Relaxed crystal structures

Cu2IrO5 (C2/c), relaxed in r2SCAN:
{"group": "C2/c", "cell": {"a": 9.669, "b": 5.281, "c": 6.977, "beta": 111.84}, "sites": [["Cu", "8f", 0.1281, 0.4767, 0.2183], ["Ir", "4a", 0, 0, 0], ["O", "4e", 0, 0.8306, 0.25], ["O", "8f", 0.0781, 0.3366, 0.4507], ["O", "8f", 0.1899, 0.1389, 0.1454]]}
